Relaxed structures: TiGe2 on InGaP2(001)

The contact is strained to fit the semiconductor's face, in one or more orientations, and the learned potential PET-MAD chose the terminations. DFT then relaxed each cell, with the semiconductor's middle held.

A periodic cell with two interfaces (Ga24Ge54In24P53Ti36), relaxed in r2SCAN:
191
Lattice="8.0041 0 0 0 12.0061 0 -0.938 -3.1555 39.0136" pbc="T T T"
P 2.001 0 0
P 6.003 0 0
P 2.001 4.002 0
P 6.003 4.002 0
P 2.001 8.004 0
P 6.003 8.004 0
In 2.001 2.001 1.549
In 6.003 2.001 1.549
In 2.001 6.003 1.549
In 6.003 6.003 1.549
In 2.001 10.005 1.549
In 6.003 10.005 1.549
P 0 2.001 3.098
P 4.002 2.001 3.098
P 0 6.003 3.098
P 4.002 6.003 3.098
P 0 10.005 3.098
P 4.002 10.005 3.098
Ga 0 0 4.406
Ga 4.002 0 4.406
Ga 0 4.002 4.406
Ga 4.002 4.002 4.406
Ga 0 8.004 4.406
Ga 4.002 8.004 4.406
P 1.999 -0.08 5.725
P 6.001 -0.033 5.668
P 2 3.977 5.706
P 6.007 4.051 5.742
P 1.991 7.983 5.714
P 6.017 8.076 5.735
In 1.958 1.951 7.216
In 5.997 1.962 7.166
In 1.995 5.976 7.254
In 6.095 6.095 7.285
In 1.943 9.921 7.342
In 6.016 10.077 7.346
P -0.055 1.849 8.718
P 3.998 1.937 8.689
P 4.03 6.175 8.841
P 3.985 9.901 8.852
P 0.062 6 8.954
P -0.025 9.978 8.951
Ga 4.178 4.064 9.767
Ga -0.104 3.82 9.957
Ga 3.843 -0.087 10.052
Ga -0.017 0.007 10.263
Ga 4.551 8.084 10.498
Ga 7.639 8.08 10.481
Ti 2.081 6.423 10.874
P 2.109 3.884 10.957
P 5.971 3.679 11.475
Ge 5.803 -0.016 11.555
P 1.985 0.432 11.584
P 2.08 8.615 11.582
Ti 3.838 2.23 11.665
P 4.754 9.961 12.137
Ge 4.108 6.436 12.61
Ge 0.039 9.61 12.797
Ti 6.249 7.875 12.886
Ge 0.173 3.46 13.031
Ti 2.44 10.498 13.061
Ti 6.364 1.765 13.224
Ti 2.435 4.646 13.222
Ge 0.033 5.93 13.198
Ti 5.683 4.653 13.828
Ti 1.682 1.602 14.002
Ti 1.747 7.644 13.955
Ge 4.048 2.619 14.224
Ti 5.686 10.661 14.173
Ge 0.015 -0.266 14.257
Ge 4.095 8.522 14.393
Ge 3.294 -0.264 15.205
Ge 3.292 5.755 15.338
Ge 7.277 8.681 15.268
Ge 7.23 2.809 15.403
Ge 5.855 6.577 15.584
Ge 5.636 0.744 15.674
Ge 1.694 3.673 15.701
Ge 1.696 9.661 15.653
Ge 0.862 6.612 16.49
Ge 0.863 0.664 16.588
Ge 4.835 3.674 16.611
Ge 4.849 9.675 16.644
Ti 7.231 -1.297 16.928
Ti 3.22 1.702 16.952
Ti 3.252 7.696 17.011
Ti 7.226 4.683 17.081
Ti 2.451 -1.298 17.922
Ti 6.449 7.71 17.924
Ti 6.463 1.707 17.958
Ti 2.456 4.705 17.971
Ge 4.84 5.738 18.249
Ge 0.839 8.674 18.202
Ge 4.809 -0.264 18.27
Ge 0.841 2.707 18.299
Ge 0.035 -0.272 19.214
Ge 4.044 2.74 19.227
Ge 0.056 5.778 19.228
Ge 4.039 8.756 19.256
Ge 2.446 0.701 19.592
Ge 6.456 3.711 19.594
Ge 2.455 6.718 19.606
Ge 6.463 9.707 19.594
Ge 1.633 9.721 20.537
Ge 5.667 0.695 20.568
Ge 1.65 3.727 20.589
Ge 5.637 6.721 20.585
Ti 4.011 -1.259 20.902
Ti 0.028 1.728 20.892
Ti 4.024 4.731 20.915
Ti 0.006 7.736 20.899
Ti 3.251 1.757 21.845
Ti 7.26 4.753 21.831
Ti 7.242 -1.237 21.87
Ti 3.245 7.749 21.882
Ge 1.621 -0.217 22.208
Ge 5.634 2.742 22.183
Ge 1.619 5.796 22.236
Ge 5.615 8.814 22.219
Ge 4.779 -0.249 23.187
Ge 0.785 2.733 23.176
Ge 4.749 5.778 23.221
Ge 0.729 8.751 23.152
Ge 7.141 6.724 23.52
Ge 3.147 9.78 23.482
Ge 3.205 3.7 23.552
Ge 7.198 0.685 23.686
Ge 6.431 3.89 24.371
Ge 2.47 0.934 24.51
Ti 0.874 -1.216 24.696
Ti 0.808 4.823 24.692
Ge 2.384 6.791 24.724
Ti 4.717 7.884 24.743
Ge 6.393 9.876 24.681
Ti 4.942 1.769 24.778
Ti 3.881 -1.109 25.708
Ti 4.115 4.694 25.73
Ti -0.115 7.771 25.71
Ti 0.199 1.907 25.804
Ge 2.322 8.918 26.139
P 1.936 3.576 26.452
Ge 7.042 5.147 26.578
P 5.694 3.033 26.797
P 5.344 6.714 26.76
Ti 7.266 -1.27 26.917
P 1.494 -0.048 26.882
Ti 3.307 1.701 26.998
P 5.339 0.202 27.21
P 0.692 8.582 27.855
In 5.05 -1.763 29.047
In 1.101 3.64 28.97
In 5.055 7.423 29.189
In 1.114 -1.241 29.255
In 5.18 2.491 29.258
In 0.962 6.453 29.288
P 3.033 2.816 30.564
P 7.225 2.834 30.629
P 3.151 -1.174 30.676
P 7.017 -1.14 30.668
P 3.068 6.847 30.677
P 6.969 6.841 30.768
Ga 3.072 0.848 31.956
Ga 7.117 0.842 31.978
Ga 3.122 4.836 31.951
Ga 7.032 4.823 32.006
Ga 3.052 8.829 32.006
Ga 7.081 8.86 32.009
P 1.094 0.842 33.297
P 5.085 0.86 33.269
P 1.084 4.835 33.268
P 5.062 4.828 33.319
P 1.066 8.854 33.315
P 5.064 8.859 33.31
In 1.063 -1.155 34.849
In 5.065 -1.155 34.849
In 1.063 2.847 34.849
In 5.065 2.847 34.849
In 1.063 6.85 34.849
In 5.065 6.85 34.849
P 3.064 -1.155 36.398
P 7.066 -1.155 36.398
P 3.064 2.847 36.398
P 7.066 2.847 36.398
P 3.064 6.85 36.398
P 7.066 6.85 36.398
Ga 3.064 0.846 37.706
Ga 7.066 0.846 37.706
Ga 3.064 4.849 37.706
Ga 7.066 4.849 37.706
Ga 3.064 8.851 37.706
Ga 7.066 8.851 37.706

A periodic cell with two interfaces (Ga19Ge41In20P45Ti24), relaxed in r2SCAN:
149
Lattice="4.002 8.0041 0 -8.0041 4.002 0 -3.5874 0.5265 37.7863" pbc="T T T"
P -6.003 4.002 0
P -2.001 4.002 0
P 2.001 4.002 0
P -2.001 8.004 0
P 2.001 8.004 0
In -2.001 2.001 1.549
In -6.003 6.003 1.549
In -2.001 6.003 1.549
In 2.001 6.003 1.549
In -2.001 10.005 1.549
P -4.002 2.001 3.098
P 0 2.001 3.098
P -4.002 6.003 3.098
P 0 6.003 3.098
P -4.002 10.005 3.098
Ga -8.004 4.002 4.406
Ga -4.002 4.002 4.406
Ga 0 4.002 4.406
Ga -4.002 8.004 4.406
Ga 0 8.004 4.406
P -6.008 4.009 5.73
P -1.992 4.019 5.702
P -6.018 7.993 5.719
P -1.991 8.004 5.707
P 2.004 7.977 5.713
In -1.945 2.002 7.212
In -6.053 6.009 7.3
In -1.936 6.016 7.267
In 1.926 5.976 7.287
In -2.002 9.996 7.262
P -3.938 1.949 8.74
P -3.974 6.006 8.751
P -4.039 9.99 8.78
P -0.047 2.135 8.886
P -0.021 5.977 8.965
Ga -8.142 4.048 10.009
Ga -3.873 3.95 9.965
Ga -3.95 7.99 10.041
Ga 0.137 8.041 10.163
Ti -0.046 4.064 10.561
P -5.993 3.946 10.993
P -1.959 8.242 11.445
P -2.195 4.11 11.642
P -5.891 7.624 11.566
P 2.076 7.83 11.601
Ge 0.431 5.867 12.555
Ge -2.512 10.332 12.575
Ge -5.344 5.38 12.694
Ti -1.921 1.951 12.815
Ti -3.885 7.809 12.868
Ge -4.269 2.316 13.863
Ge -7.621 5.411 13.859
Ti -3.041 4.814 13.963
Ge -1.657 7.162 13.96
Ti -4.855 10.864 13.952
Ge -6.064 8.395 14.146
Ge -1.147 3.296 15.037
Ge 1.326 8.475 15.014
Ti -5.917 3.876 15.211
Ti 0.133 5.883 15.245
Ge -3.181 9.231 15.206
Ge -4.592 6.447 15.289
Ge -3.532 3.484 16.379
Ge -8.3 4.241 16.358
Ti -6.923 6.871 16.406
Ti -0.904 8.825 16.402
Ge -2.234 6.174 16.493
Ge -5.493 9.602 16.487
Ti -1.894 1.872 17.659
Ge -0.575 4.504 17.677
Ge -5.271 5.125 17.725
Ge 0.786 7.219 17.668
Ti -3.897 7.849 17.691
Ge -2.551 10.585 17.688
Ge -4.221 2.187 18.948
Ti -2.897 4.855 18.947
Ge -1.564 7.517 18.943
Ti -4.901 10.893 18.948
Ge -7.585 5.529 18.954
Ge -6.229 8.211 18.952
Ge -1.192 3.216 20.187
Ti -5.895 3.867 20.211
Ti 0.088 5.87 20.179
Ge -4.553 6.556 20.229
Ge 1.427 8.553 20.186
Ge -3.274 9.146 20.181
Ge -3.549 3.556 21.401
Ge -8.192 4.167 21.421
Ge -2.206 6.082 21.45
Ti -0.945 8.854 21.426
Ge -5.585 9.658 21.416
Ti -6.892 6.852 21.471
Ti -1.768 1.875 22.534
Ti -3.923 7.835 22.623
Ge -2.573 10.521 22.674
Ge -0.557 4.387 22.825
Ge -5.26 5.076 22.764
Ge 0.72 7.443 22.791
Ge -3.887 2.22 23.804
Ge -6.154 8.614 23.751
Ti -2.854 4.773 23.914
Ge -1.762 7.36 23.93
Ti -4.996 11.102 23.925
Ge -7.695 5.501 24.046
Ti -5.771 3.282 25.127
Ti 0.139 5.999 25.136
Ti -5.366 6.402 25.051
Ge -3.679 9.096 25.071
Ge -0.775 8.625 26.015
P -6.314 12.057 26.023
P -3.939 4.764 26.142
P -1.709 4.562 26.281
P -7.06 5.005 26.271
P -5.831 8.578 26.321
In -9.506 6.256 27.561
In -5.543 2.663 27.864
In -1.549 6.725 27.887
In -5.621 6.596 27.999
In -5.651 10.561 28.013
P -3.483 2.488 29.352
P -3.554 6.567 29.447
P -3.562 10.526 29.448
P -7.686 6.517 29.451
P -7.641 10.503 29.552
Ga -3.544 4.487 30.697
Ga -7.587 4.528 30.767
Ga -7.636 8.488 30.798
Ga -3.592 8.544 30.786
Ga 0.416 8.557 30.761
P -5.557 4.526 32.037
P -9.588 4.527 32.076
P -1.613 4.524 32.092
P -5.605 8.523 32.071
P -1.584 8.543 32.076
In -5.588 2.527 33.622
In -9.59 6.53 33.622
In -5.588 6.53 33.622
In -1.586 6.53 33.622
In -5.588 10.532 33.622
P -3.587 2.528 35.171
P -7.589 6.53 35.171
P -3.587 6.53 35.171
P -7.589 10.532 35.171
P -3.587 10.532 35.171
Ga -7.589 4.528 36.479
Ga -3.587 4.529 36.479
Ga -7.589 8.531 36.479
Ga -3.587 8.531 36.479
Ga 0.415 8.531 36.479
